Relaxed surfaces of Bi3TaO7 (Cmcm)

Miller indices refer to the conventional cell with roughly a = 10.9 Å, b = 7.5 Å, c = 7.7 Å. A slab's termination, or an adsorbate's site, needn't be the most stable one. Unless it was free, the lattice is the bulk crystal's, which may come from another functional.

A (101) slab (24 Bi, 56 O and 8 Ta atoms), relaxed in r2SCAN with the first 34 atoms held:
88
Lattice="7.5555 0 0 0 13.4133 0 0 0 27.4232" pbc="T T F"
O 1.405 1.084 11.648
O 2.372 7.791 11.648
Bi 2.103 3.177 12.096
Bi 0 6.456 12.146
Ta 3.778 6.456 12.146
Bi 1.675 9.883 12.096
Ta 0 13.163 12.146
Bi 3.778 13.163 12.146
Bi 5.881 3.029 12.197
Bi 5.453 9.736 12.197
O 5.183 5.122 12.645
O 6.15 11.829 12.645
O 3.963 2.013 12.896
O 7.37 8.719 12.896
O 2.372 5.513 13.213
O 1.405 12.219 13.213
O 7.023 0.826 13.712
O 4.31 7.532 13.712
O 1.405 2.845 14.21
O 2.372 9.552 14.21
O 7.37 6.345 14.527
O 3.963 13.052 14.527
O 6.15 3.236 14.778
O 5.183 9.943 14.778
Bi 5.453 5.329 15.226
Bi 5.881 12.035 15.226
Ta 0 1.902 15.277
Bi 3.778 1.902 15.277
Bi 1.675 5.181 15.328
Bi 0 8.608 15.277
Ta 3.778 8.608 15.277
Bi 2.103 11.888 15.328
O 1.405 0.567 15.776
O 2.372 7.274 15.776
O 4.365 2.99 7.713
O 6.37 11.274 7.868
O 2.312 5.201 8.057
O 1.664 11.875 8.084
O 5.096 5.713 8.608
O 4.004 8.867 8.784
O 7.35 2.16 8.896
Ta 3.798 4.337 8.864
Ta 0.308 11.019 8.934
Bi 5.355 1.41 8.962
Bi 0.378 4.245 9.03
Bi 5.919 7.659 9.033
Bi 4.382 10.919 9.04
Bi 2.216 7.445 9.248
O 1.02 9.289 9.196
Bi 1.651 0.849 9.283
O 2.195 3.06 9.57
O 0.253 6.67 9.905
O 3.593 0.325 10.03
O 4.903 3.15 10.237
O 6.136 10.147 10.181
O 0.522 12.202 10.488
O 3.226 5.453 10.6
O 5.279 7.389 11.089
O 6.134 0.69 11.183
O 0.185 4.216 11.228
O 3.569 10.883 11.235
O 3.592 4.142 16.195
O 5.2 7.668 16.24
O 0.209 10.888 16.188
O 6.054 0.969 16.334
O 0.551 2.905 16.823
O 3.256 9.569 16.935
O 6.431 5.209 17.186
O 5.197 11.624 17.243
O 0.184 8.033 17.393
O 3.525 1.688 17.519
O 1.582 5.298 17.853
Bi 2.127 7.509 18.14
Bi 1.562 0.913 18.175
O 2.757 12.482 18.228
Bi 5.414 0.699 18.39
Bi 3.4 4.113 18.393
Bi 6.951 10.852 18.383
O 3.984 6.198 18.528
Bi 5.978 6.948 18.461
Ta 3.469 10.752 18.489
Ta 7.535 4.021 18.559
O 7.33 12.904 18.639
O 6.238 2.645 18.815
O 2.114 9.896 19.339
O 1.466 3.157 19.367
O 4.963 10.498 19.555
O 6.969 5.368 19.71

A (101) slab (24 Bi, 56 O and 8 Ta atoms), relaxed in r2SCAN with the first 38 atoms held:
88
Lattice="7.5555 0 0 0 13.4133 0 0 0 26.9251" pbc="T T F"
O 2.372 5.248 11.079
O 1.405 11.954 11.079
O 7.37 2.041 11.397
O 3.963 8.748 11.397
O 5.183 5.639 11.648
O 6.15 12.345 11.648
Bi 5.453 1.025 12.096
Bi 0 4.304 12.146
Ta 3.778 4.304 12.146
Bi 5.881 7.731 12.096
Ta 0 11.011 12.146
Bi 3.778 11.011 12.146
Bi 1.675 0.877 12.197
Bi 2.103 7.584 12.197
O 2.372 2.97 12.645
O 1.405 9.676 12.645
O 0.186 6.567 12.896
O 3.592 13.274 12.896
O 5.183 3.361 13.213
O 6.15 10.067 13.213
O 3.245 5.38 13.712
O 0.533 12.087 13.712
O 6.15 0.693 14.21
O 5.183 7.4 14.21
O 0.186 4.193 14.527
O 3.592 10.9 14.527
O 1.405 1.084 14.778
O 2.372 7.791 14.778
Bi 2.103 3.177 15.226
Bi 1.675 9.883 15.226
Bi 5.881 3.029 15.328
Bi 0 6.456 15.277
Ta 3.778 6.456 15.277
Bi 5.453 9.736 15.328
Ta 0 13.163 15.277
Bi 3.778 13.163 15.277
O 5.183 5.122 15.776
O 6.15 11.829 15.776
O 3.353 0.718 7.776
O 0.425 7.425 7.776
O 5.356 2.927 8.203
O 5.978 9.633 8.203
O 2.518 3.447 8.589
O 1.26 10.153 8.589
O 3.555 6.705 8.771
O 0.223 13.411 8.771
Ta 3.74 2.107 8.919
Bi 1.616 5.751 8.939
Ta 0.038 8.814 8.919
Bi 2.161 12.458 8.939
Bi 7.206 2.128 9.071
Bi 4.127 8.834 9.071
Bi 5.335 5.431 9.279
Bi 5.998 12.138 9.279
O 5.446 0.828 9.756
O 5.887 7.534 9.756
O 7.299 4.648 10.038
O 4.035 11.355 10.038
O 2.669 0.983 10.318
O 1.109 7.69 10.318
O 4.375 3.233 10.715
O 6.958 9.94 10.715
O 3.963 1.918 16.302
O 7.37 8.625 16.302
O 2.335 5.51 16.386
O 1.443 12.217 16.386
O 7.088 0.827 16.894
O 4.245 7.533 16.894
O 1.187 3.014 17.369
O 2.591 9.72 17.369
O 7.446 6.032 17.569
O 3.887 12.739 17.569
Bi 1.653 4.903 18.318
Bi 5.484 5.343 18.332
Bi 2.125 11.61 18.318
Bi 5.849 12.05 18.332
Bi 3.554 1.759 18.399
O 3.819 3.874 18.426
Bi 0.224 8.465 18.399
O 7.515 10.58 18.426
Ta 7.266 1.956 18.462
Ta 4.067 8.663 18.462
O 5.54 1.34 19.042
O 6.833 3.806 18.966
O 5.793 8.046 19.042
O 4.5 10.512 18.966
O 0.851 1.105 19.523
O 2.927 7.812 19.523

A (001) slab (12 Bi, 28 O and 4 Ta atoms), relaxed in r2SCAN with the first 15 atoms held:
44
Lattice="6.6946 0 0 -2.431 6.2376 0 0 0 28.542" pbc="T T F"
Bi 0 0 11.594
Ta 2.132 3.119 11.594
O 4.066 3.499 11.939
O 1.784 5.059 11.939
Bi 3.394 0.227 13.494
O 5.61 0.966 13.494
O 1.831 2.679 13.494
Bi -1.021 3.245 13.494
O -1.137 5.578 13.494
O 4.066 3.499 15.048
O 1.784 5.059 15.048
Bi 0 0 15.393
Ta 2.132 3.119 15.393
O 2.48 1.179 15.738
O 0.198 2.738 15.738
O 4.088 3.716 7.488
O 1.977 5.158 7.488
Bi 4.032 5.899 7.743
Ta 2.208 3.231 7.979
O 2.672 1.382 8.058
O 0.318 2.992 8.058
O 5.46 0.6 9.492
Bi 5.398 2.996 9.457
O -1.424 5.305 9.492
Bi 0.832 6.117 9.457
O 2.503 3.662 9.736
O 2.472 1.203 11.195
O 0.223 2.74 11.195
O 5.366 0.686 17.118
O -1.309 5.249 17.118
Bi 5.28 3.026 17.224
Bi 0.902 6.018 17.224
O 2.424 3.546 17.312
O 2.83 1.32 18.904
O 0.202 3.116 18.904
Ta 2.226 3.257 19.271
Bi 4.127 6.037 19.275
O 4.112 3.684 19.654
O 1.939 5.169 19.654
O 5.479 1.181 20.623
O -0.889 5.534 20.623
Bi 3.216 0.567 20.884
Bi -0.639 3.202 20.884
O 1.735 2.538 20.973

A (010) slab (18 Bi, 42 O and 6 Ta atoms), relaxed in r2SCAN with the first 26 atoms held:
66
Lattice="7.5983 0 0 0 11.0537 0 0 0 26.6611" pbc="T T F"
Bi 5.699 2.853 11.228
Bi 5.699 8.201 11.228
Bi 1.9 2.674 11.656
Bi 1.9 8.38 11.656
O 4.144 1.382 11.925
O 7.253 1.382 11.925
O 4.144 9.672 11.925
O 7.253 9.672 11.925
O 1.9 0 12.798
O 5.699 4.087 13.145
O 5.699 6.967 13.145
Ta 0 0 13.331
Ta 3.799 0 13.331
Bi 0 5.527 13.331
Bi 3.799 5.527 13.331
O 1.9 4.087 13.516
O 1.9 6.967 13.516
O 5.699 0 13.863
O 0.345 1.382 14.736
O 3.454 1.382 14.736
O 0.345 9.672 14.736
O 3.454 9.672 14.736
Bi 5.699 2.674 15.005
Bi 5.699 8.38 15.005
Bi 1.9 2.853 15.433
Bi 1.9 8.201 15.433
Bi 5.699 2.982 7.576
Bi 5.699 8.072 7.576
O 4.196 4.08 8.421
O 7.202 4.08 8.421
O 4.196 6.974 8.421
O 7.202 6.974 8.421
O 5.699 1.519 9.048
O 5.699 9.535 9.048
O 1.9 5.527 9.281
Ta 0.016 5.527 9.644
Ta 3.783 5.527 9.644
O 1.9 1.332 9.726
O 1.9 9.722 9.726
Bi 0.135 0 9.863
Bi 3.664 0 9.863
O 5.699 5.527 10.295
O 0.306 4.125 11.135
O 3.494 4.125 11.135
O 0.306 6.929 11.135
O 3.494 6.929 11.135
O 4.105 4.125 15.526
O 7.293 4.125 15.526
O 4.105 6.929 15.526
O 7.293 6.929 15.526
O 1.9 5.527 16.366
Bi 3.935 0 16.798
Bi 7.463 0 16.798
O 5.699 1.332 16.935
O 5.699 9.722 16.935
Ta 3.815 5.527 17.017
Ta 7.582 5.527 17.017
O 5.699 5.527 17.38
O 1.9 1.519 17.614
O 1.9 9.535 17.614
O 0.397 4.08 18.24
O 3.403 4.08 18.24
O 0.397 6.974 18.24
O 3.403 6.974 18.24
Bi 1.9 2.982 19.085
Bi 1.9 8.072 19.085

A (110) slab (12 Bi, 28 O and 4 Ta atoms), relaxed in r2SCAN with the first 17 atoms held:
44
Lattice="6.6946 0 0 0 7.5983 0 0 0 27.3751" pbc="T T F"
Bi 2.854 5.699 11.621
Ta 6.395 0 11.747
Ta 6.395 3.799 11.747
Bi 3.243 1.9 11.874
O 1.635 0.345 12.128
O 1.635 3.454 12.128
O 0.001 5.699 12.187
O 6.047 0.345 13.688
O 6.047 3.454 13.688
O 2.917 5.699 13.9
O 3.126 1.9 14.207
Bi 5.133 5.699 14.639
Bi 1.833 0 14.866
Bi 1.833 3.799 14.866
Bi 5.227 1.9 15.093
O 0.539 5.699 15.526
O 0.748 1.9 15.832
O 1.822 3.709 7.584
O 5.354 2.317 7.908
O 5.212 5.656 7.965
Bi 0.782 5.652 8.265
Bi 3.971 3.713 8.635
Bi 0.757 2.218 8.676
Bi 4.458 7.41 8.905
O 2.71 6.158 9.33
O 2.83 1.983 9.713
O 0.285 4.095 9.788
O 6.611 7.188 9.83
O 6.118 1.908 11.251
O 4.522 4.192 11.323
O 4.443 7.259 11.349
O 4.077 4.091 15.797
O 4.15 7.286 15.814
O 1.973 7.339 17.333
Ta 4.009 3.857 17.64
O 2.021 4.153 17.557
O 3.561 1.976 17.653
Bi 0.536 5.768 17.744
O 5.878 3.441 17.839
O 5.892 0.354 17.952
Bi 0.772 1.85 17.984
Ta 3.934 0.016 18.07
O 4.316 5.642 18.22
O 3.417 0.2 19.729
